Relaxed point defects in La3YO6 (R-3)

Each is one defect in a periodic cell, named by the atoms that it adds and removes. Nearby atoms may have rearranged, and its site needn't be the most stable one. Unless it was free, the lattice is the bulk crystal's, which may come from another functional.

One interstitial C atom (CLa18O36Y6, atomic moments summing to 1.2 μB), loosely relaxed in r2SCAN:
61
Lattice="5.0726 -8.7861 0 -5.0726 -8.7861 0 0 0 -11.7856" pbc="T T T"
O 1.959 -12.018 -11.002
O -1.234 -13.343 -10.937
O -0.792 -9.853 -10.911
O 0.676 -1.67 -10.537
O 3.332 -8.563 -10.395
La 0.934 -8.204 -10.301
O -4.019 -7.44 -10.331
La -2.515 -5.577 -10.349
La 1.544 -3.871 -10.319
Y -0.026 -11.731 -9.833
La 3.505 -10.841 -9.581
O -0.693 -4.316 -9.422
La -0.969 -15.267 -9.32
La -2.634 -9.147 -9.279
O -1.096 -7.273 -9.281
O 1.741 -6.115 -9.28
O 0.766 -13.596 -8.737
O -1.997 -11.449 -8.706
O 1.266 -10.166 -8.747
Y 0 -5.847 -7.871
C -0.017 -1.949 -7.454
O 3.846 -10.362 -7.072
O -0.701 -15.737 -7.011
O -2.899 -8.928 -6.912
O 0.697 -7.508 -6.467
La 0.99 -14.024 -6.424
La -2.573 -11.375 -6.4
La 1.508 -9.727 -6.42
O -1.705 -5.587 -6.41
O 1.1 -4.575 -6.322
Y -4.951 -8.715 -5.823
O -1.052 -13.101 -5.409
O 1.777 -11.946 -5.37
O -0.608 -10.088 -5.384
La -1.462 -7.835 -5.381
La 2.55 -6.213 -5.409
La -0.915 -3.585 -5.324
O 3.101 -8.564 -4.814
O -3.807 -7.142 -4.778
O 0.763 -1.838 -4.691
Y -0.01 -11.722 -3.955
O 2.008 -6.165 -3.083
O -0.742 -4.029 -3.052
O -1.2 -7.477 -3.045
O 0.668 -13.346 -2.515
O -1.726 -11.494 -2.489
O 1.066 -10.346 -2.497
La 2.571 -8.488 -2.486
La -3.497 -6.79 -2.474
La 0.979 -2.343 -2.401
Y 0.026 -5.895 -1.94
O -0.646 -15.958 -1.501
La -1.526 -13.737 -1.483
La 2.49 -12.076 -1.52
La -0.956 -9.4 -1.453
O -3.325 -9.014 -1.475
O 3.978 -10.188 -1.435
O -1.999 -5.61 -0.87
O 1.264 -4.304 -0.853
O 0.778 -7.753 -0.834
Y -5.057 -8.761 -0.048

One interstitial C atom (CLa18O36Y6, charge -2), loosely relaxed in r2SCAN:
61
Lattice="5.0726 -8.7861 0 -5.0726 -8.7861 0 0 0 -11.7856" pbc="T T T"
O -1.274 -13.197 -11.083
O 1.905 -12.065 -11.024
O -0.834 -9.848 -10.92
O 3.22 -8.644 -10.72
O 0.701 -1.702 -10.542
La 0.916 -8.258 -10.301
O -4.034 -7.478 -10.348
La -2.569 -5.571 -10.297
La 1.588 -3.938 -10.339
Y -0.056 -11.803 -9.835
La 3.521 -10.798 -9.517
O -0.656 -4.319 -9.391
La -2.662 -9.165 -9.297
O 1.769 -6.213 -9.271
O -1.127 -7.277 -9.241
La -0.996 -15.808 -8.973
O 1.154 -10.236 -8.756
O 0.77 -13.645 -8.723
O -2.051 -11.473 -8.708
Y 0.024 -5.84 -7.886
C 3.945 -9.14 -7.802
O 3.985 -10.451 -7.079
O -2.953 -9.022 -6.936
O -0.674 -15.366 -6.683
La 1.672 -9.625 -6.523
La 1.026 -13.889 -6.385
La -2.467 -11.33 -6.356
O 0.719 -7.415 -6.415
O -1.678 -5.538 -6.433
O 1.101 -4.43 -6.442
Y 0.052 -17.448 -5.872
O -0.587 -10.019 -5.389
La -1.463 -7.81 -5.421
La 2.525 -6.118 -5.358
La -0.901 -3.469 -5.402
O -1.084 -12.96 -5.275
O 1.819 -11.838 -5.333
O -3.703 -7.075 -4.799
O 0.822 -1.861 -4.755
O 3.126 -8.492 -4.721
Y 0.059 -11.595 -3.942
O -1.181 -7.456 -3.083
O -0.729 -4.02 -3.103
O 2.001 -6.124 -3.048
O 0.719 -13.291 -2.544
O -1.698 -11.441 -2.494
La -3.48 -6.757 -2.52
La 0.994 -2.342 -2.461
O 1.089 -10.3 -2.408
La 2.574 -8.439 -2.431
Y 0.013 -5.866 -1.947
O -0.596 -15.936 -1.554
La -1.491 -13.686 -1.51
La 2.524 -12.061 -1.494
O 4.037 -10.189 -1.538
O -3.313 -9.001 -1.529
La -0.97 -9.372 -1.438
O -2.001 -5.602 -0.858
O 1.249 -4.277 -0.884
O 0.717 -7.707 -0.821
Y -5.042 -8.773 -0.09

One interstitial C atom (CLa18O36Y6, charge -1, atomic moments summing to 0.6 μB), loosely relaxed in r2SCAN:
61
Lattice="5.0726 -8.7861 0 -5.0726 -8.7861 0 0 0 -11.7856" pbc="T T T"
O 1.966 -12.038 -11.007
O -1.231 -13.35 -10.936
O -0.786 -9.863 -10.933
O 0.723 -1.677 -10.618
O 3.348 -8.548 -10.371
La 0.94 -8.224 -10.3
O -4.023 -7.432 -10.339
La -2.513 -5.564 -10.349
La 1.542 -3.873 -10.301
Y 0 -11.729 -9.843
La 3.572 -10.81 -9.473
O -0.687 -4.338 -9.423
La -0.957 -15.262 -9.304
La -2.651 -9.156 -9.297
O -1.092 -7.286 -9.295
O 1.746 -6.128 -9.27
O 1.233 -10.147 -8.751
O 0.776 -13.591 -8.723
O -1.978 -11.453 -8.724
Y -0.009 -5.862 -7.869
C 0.023 -1.919 -7.441
O 3.776 -10.408 -7.066
O -0.712 -15.742 -7.01
O -2.88 -8.926 -6.933
O 0.696 -7.516 -6.471
La 0.996 -14.038 -6.403
La -2.635 -11.356 -6.428
La 1.517 -9.748 -6.426
O -1.7 -5.568 -6.411
O 1.099 -4.583 -6.337
Y -4.96 -8.795 -5.863
O -1.06 -13.113 -5.401
O 1.762 -11.957 -5.358
O -0.624 -10.083 -5.374
La -1.464 -7.836 -5.395
La 2.556 -6.218 -5.419
La -0.879 -3.504 -5.366
O 3.083 -8.558 -4.813
O -3.802 -7.159 -4.8
O 0.788 -1.777 -4.565
Y -0.031 -11.723 -3.967
O -1.199 -7.475 -3.057
O 2.003 -6.16 -3.089
O -0.734 -4.015 -3.052
O 0.661 -13.348 -2.518
O -1.721 -11.499 -2.459
O 1.058 -10.347 -2.503
La 2.563 -8.487 -2.502
La -3.502 -6.792 -2.501
La 0.969 -2.338 -2.352
Y 0.02 -5.889 -1.952
O -0.65 -15.958 -1.515
La -1.529 -13.742 -1.478
La 2.484 -12.073 -1.517
La -0.958 -9.393 -1.458
O -3.322 -8.98 -1.466
O 3.957 -10.168 -1.44
O -2.002 -5.613 -0.878
O 0.779 -7.754 -0.84
O 1.264 -4.339 -0.831
Y 0 -17.54 -0.049

One interstitial C atom (CLa18O36Y6, charge +1, atomic moments summing to 0.6 μB), loosely relaxed in r2SCAN:
61
Lattice="5.0726 -8.7861 0 -5.0726 -8.7861 0 0 0 -11.7856" pbc="T T T"
O 2.006 -12.015 -10.959
O -1.213 -13.369 -10.876
O -0.754 -9.878 -10.907
O 0.719 -1.664 -10.589
O 3.353 -8.551 -10.359
La 0.971 -8.204 -10.258
O -4.002 -7.424 -10.347
La -2.503 -5.562 -10.318
La 1.56 -3.898 -10.264
Y 0.028 -11.759 -9.8
La 3.577 -10.827 -9.493
La -2.594 -9.191 -9.47
O -0.681 -4.327 -9.362
La -0.929 -15.292 -9.223
O -1.104 -7.318 -9.192
O 1.762 -6.138 -9.206
O 0.8 -13.609 -8.679
O -1.953 -11.435 -8.701
O 1.311 -10.168 -8.717
Y -0.008 -5.862 -7.829
C 0.213 -1.783 -7.486
O -4.002 -9.452 -7.419
O 4.01 -10.218 -7.03
O -0.731 -15.644 -6.856
La 0.995 -13.981 -6.362
La -2.57 -11.447 -6.421
La 1.524 -9.7 -6.434
O 0.686 -7.484 -6.379
O -1.696 -5.587 -6.344
O 1.082 -4.564 -6.276
Y -0.048 -17.419 -5.588
O -0.704 -10.028 -5.465
O -1.07 -13.049 -5.373
O 1.775 -11.864 -5.385
La 2.515 -6.154 -5.329
La -0.889 -3.498 -5.331
La -1.386 -7.77 -5.245
O -3.699 -7.173 -4.782
O 3.024 -8.522 -4.72
O 0.784 -1.777 -4.673
Y -0.019 -11.654 -3.946
O -1.134 -7.418 -3.034
O 2.015 -6.102 -3.01
O -0.721 -3.978 -3.042
O 0.681 -13.295 -2.545
O -1.714 -11.445 -2.469
O 1.043 -10.295 -2.485
La 2.527 -8.429 -2.399
La -3.485 -6.729 -2.422
La 0.99 -2.301 -2.368
Y 0.046 -5.821 -1.88
O -0.623 -15.911 -1.511
La 2.494 -12.026 -1.498
La -1.498 -13.684 -1.441
O 3.971 -10.138 -1.447
La -0.945 -9.368 -1.419
O -3.302 -8.951 -1.445
O -2.001 -5.57 -0.855
O 0.77 -7.707 -0.772
O 1.287 -4.262 -0.801
Y -0.01 -17.512 -0.051

One interstitial C atom (CLa18O36Y6, charge +3, atomic moments summing to 0.5 μB), loosely relaxed in r2SCAN:
61
Lattice="5.0726 -8.7861 0 -5.0726 -8.7861 0 0 0 -11.7856" pbc="T T T"
O 1.918 -12.016 -10.991
O -1.255 -13.245 -10.897
O -0.799 -9.771 -10.875
O 3.294 -8.314 -10.5
La 0.874 -8.051 -10.365
O -4.011 -7.336 -10.285
La -2.599 -5.527 -10.3
La 1.634 -3.78 -10.292
O 0.676 -1.554 -10.329
La 3.351 -10.539 -9.923
Y -0.021 -11.663 -9.792
La -0.997 -15.182 -9.275
La -2.58 -9.104 -9.261
O -1.105 -7.118 -9.247
O 1.671 -5.963 -9.249
O -0.86 -3.952 -8.928
O 1.32 -10.015 -8.801
O 0.744 -13.549 -8.684
O -1.955 -11.393 -8.66
C -0.379 -3.214 -7.924
Y 0.015 -5.985 -7.766
O -1.003 -2.161 -7.477
O 0.653 -3.728 -7.281
O -0.692 -15.813 -6.985
O -2.978 -9.089 -6.917
La 1.561 -9.773 -6.451
La 1.01 -14.068 -6.409
O 0.782 -7.49 -6.382
La -2.409 -11.358 -6.335
O -1.632 -5.62 -6.315
Y -4.903 -8.775 -5.799
O -1.054 -13.157 -5.415
O 1.787 -11.969 -5.382
O -0.532 -10.105 -5.442
La -1.437 -7.871 -5.311
La 2.674 -6.369 -5.279
La -0.992 -3.6 -5.156
O 3.159 -8.698 -4.843
O -3.778 -7.231 -4.785
O 0.756 -1.96 -4.782
Y 0.025 -11.749 -3.925
O -1.183 -7.474 -3.044
O 2.052 -6.215 -3.044
O -0.755 -4.015 -2.954
O 0.673 -13.365 -2.524
O -1.734 -11.506 -2.524
O 1.089 -10.373 -2.489
La -3.47 -6.779 -2.474
La 2.594 -8.526 -2.401
La 0.995 -2.358 -2.377
Y 0.045 -5.899 -1.91
O -0.593 -15.959 -1.524
La -1.515 -13.746 -1.456
La 2.486 -12.115 -1.491
La -0.942 -9.422 -1.45
O -3.31 -9.038 -1.477
O 3.964 -10.209 -1.179
O 0.796 -7.772 -0.865
O -1.978 -5.631 -0.787
O 1.274 -4.278 -0.795
Y -4.959 -8.66 -0.043

One interstitial Be atom (BeLa18O36Y6, charge +2), loosely relaxed in r2SCAN:
61
Lattice="5.0726 -8.7861 0 -5.0726 -8.7861 0 0 0 -11.7856" pbc="T T T"
O -1.226 -13.274 -10.927
O 1.968 -11.983 -10.943
O -0.781 -9.807 -10.908
O 3.316 -8.411 -10.446
La 0.92 -8.107 -10.371
O 0.676 -1.573 -10.38
O -4.009 -7.339 -10.333
La -2.546 -5.511 -10.298
La 1.589 -3.82 -10.33
Y -0.024 -11.683 -9.804
La 3.411 -10.623 -9.63
La -0.978 -15.195 -9.316
La -2.585 -9.102 -9.329
O -1.103 -7.161 -9.312
O 1.699 -6.042 -9.283
O -0.622 -4.006 -9.04
O 0.76 -13.556 -8.691
O -2.002 -11.41 -8.697
O 1.256 -10.036 -8.748
Y -0.013 -5.954 -7.834
Be -0.186 -3.23 -7.746
O -0.908 -1.941 -7.261
O -0.727 -15.777 -7.004
O -2.997 -9.08 -6.969
O 0.76 -4.061 -6.821
La 0.987 -14.076 -6.409
La -2.441 -11.353 -6.361
La 1.553 -9.75 -6.432
O 0.741 -7.436 -6.372
O -1.685 -5.635 -6.309
Y -4.979 -8.845 -5.892
O -1.076 -13.133 -5.407
O 1.76 -11.941 -5.395
O -0.556 -10.086 -5.422
La 2.613 -6.309 -5.379
La -1.501 -7.869 -5.339
La -1.034 -3.576 -5.155
O 3.117 -8.608 -4.863
O -3.828 -7.248 -4.803
O 0.772 -1.911 -4.729
Y 0.016 -11.73 -3.929
O -1.208 -7.456 -3.06
O 2.013 -6.172 -3.117
O -0.756 -4.019 -2.956
O 0.688 -13.345 -2.525
O -1.718 -11.482 -2.507
O 1.088 -10.351 -2.504
La 2.589 -8.496 -2.453
La -3.495 -6.783 -2.483
La 0.984 -2.338 -2.399
Y 0.025 -5.889 -1.917
O -0.629 -15.945 -1.515
La -1.524 -13.729 -1.482
La 2.494 -12.065 -1.462
La -0.949 -9.394 -1.462
O -3.315 -9.017 -1.461
O 3.991 -10.174 -1.358
O 0.805 -7.757 -0.881
O -1.987 -5.597 -0.8
O 1.276 -4.295 -0.825
Y -5.019 -8.705 -0.042

One interstitial Be atom (BeLa18O36Y6), relaxed in r2SCAN:
61
Lattice="5.0726 -8.7861 0 -5.0726 -8.7861 0 0 0 -11.7856" pbc="T T T"
O -1.26 -13.273 -10.922
O 1.985 -12.026 -10.922
O -0.722 -9.84 -10.921
O 3.536 -8.574 -10.28
La 1.021 -8.204 -10.314
O -4.121 -7.561 -10.277
La -2.542 -5.563 -10.314
La 1.527 -3.807 -10.312
O 0.585 -1.435 -10.268
Y 0.001 -11.715 -9.832
Be 5.072 -8.784 -9.534
O -0.672 -4.271 -9.35
O -1.041 -7.239 -9.35
O 1.713 -6.07 -9.347
La -1.013 -15.138 -9.171
La 3.471 -10.883 -9.177
La -2.454 -9.129 -9.176
O 0.778 -13.572 -8.693
O -1.994 -11.462 -8.692
O 1.224 -10.111 -8.694
Y 0 -5.86 -7.863
O -0.85 -15.52 -6.878
O 3.726 -10.549 -6.883
O -2.872 -9.078 -6.881
O 0.654 -7.483 -6.444
O -1.736 -5.615 -6.448
O 1.081 -4.481 -6.443
La 0.964 -14.02 -6.326
La -2.48 -11.393 -6.327
La 1.519 -9.729 -6.327
Y 0.001 -0.001 -6.187
La -1.515 -7.848 -5.361
La 2.483 -6.178 -5.358
La -0.964 -3.553 -5.36
O -1.099 -13.071 -5.266
O 1.728 -11.988 -5.262
O -0.622 -10.087 -5.269
O 3.047 -8.518 -4.841
O -3.822 -7.17 -4.84
O 0.777 -1.892 -4.838
Y 0.001 -11.715 -3.86
O -1.211 -7.436 -3.029
O 1.973 -6.118 -3.025
O -0.757 -4.02 -3.025
La 2.54 -8.458 -2.548
La -3.521 -6.76 -2.546
La 0.983 -2.355 -2.547
O 0.668 -13.337 -2.424
O -1.739 -11.484 -2.428
O 1.073 -10.329 -2.422
Y 0.001 -5.859 -1.893
O -0.661 -15.952 -1.537
O 3.998 -10.173 -1.536
O -3.332 -9.024 -1.53
La -1.556 -13.719 -1.435
La 2.516 -12.067 -1.434
La -0.956 -9.37 -1.436
O 0.801 -7.735 -0.81
O -2.02 -5.618 -0.808
O 1.224 -4.232 -0.805
Y 0 -0.001 -0.223

One interstitial Be atom (BeLa18O36Y6, charge +1, atomic moments summing to 0.4 μB), loosely relaxed in r2SCAN:
61
Lattice="5.0726 -8.7861 0 -5.0726 -8.7861 0 0 0 -11.7856" pbc="T T T"
O -1.231 -13.261 -10.915
O 1.949 -11.98 -10.933
O -0.782 -9.803 -10.905
O 3.315 -8.394 -10.445
La 0.914 -8.095 -10.389
O 0.694 -1.562 -10.35
O -4 -7.338 -10.291
La -2.55 -5.496 -10.298
La 1.588 -3.808 -10.335
Y -0.03 -11.675 -9.792
La 3.401 -10.61 -9.657
O -1.094 -7.153 -9.353
La -0.989 -15.191 -9.299
La -2.569 -9.1 -9.294
O 1.694 -6.027 -9.334
O -0.652 -3.995 -9.087
O 1.265 -10.045 -8.752
O 0.736 -13.547 -8.687
O -1.991 -11.402 -8.689
Y -0.002 -5.95 -7.858
Be -0.213 -3.207 -7.795
O -0.935 -1.93 -7.287
O -0.749 -15.786 -7.01
O -3 -9.063 -6.959
O 0.782 -4.022 -6.928
O 0.766 -7.504 -6.485
O -1.745 -5.67 -6.458
La 0.959 -14.091 -6.399
La -2.46 -11.33 -6.353
La 1.6 -9.783 -6.425
Y -4.987 -8.823 -5.875
O -1.119 -13.125 -5.392
O 1.764 -11.999 -5.378
O -0.534 -10.083 -5.419
La -1.445 -7.828 -5.346
La 2.525 -6.288 -5.306
La -0.972 -3.684 -5.154
O 3.11 -8.605 -4.831
O -3.806 -7.246 -4.795
O 0.755 -1.921 -4.73
Y 0.016 -11.736 -3.936
O -1.226 -7.501 -3.034
O 2.129 -6.22 -3.012
O -0.815 -3.93 -2.894
O 0.68 -13.352 -2.524
O -1.722 -11.486 -2.506
O 1.09 -10.355 -2.501
La -3.492 -6.788 -2.474
La 2.615 -8.504 -2.425
La 0.979 -2.329 -2.39
Y 0.043 -5.875 -2.018
O -0.588 -15.947 -1.471
La -1.509 -13.734 -1.463
La 2.479 -12.075 -1.451
La -0.943 -9.4 -1.468
O -3.312 -9.025 -1.44
O 3.987 -10.172 -1.278
O 0.795 -7.752 -0.889
O -1.986 -5.61 -0.804
O 1.277 -4.288 -0.843
Y -4.996 -8.697 -0.012
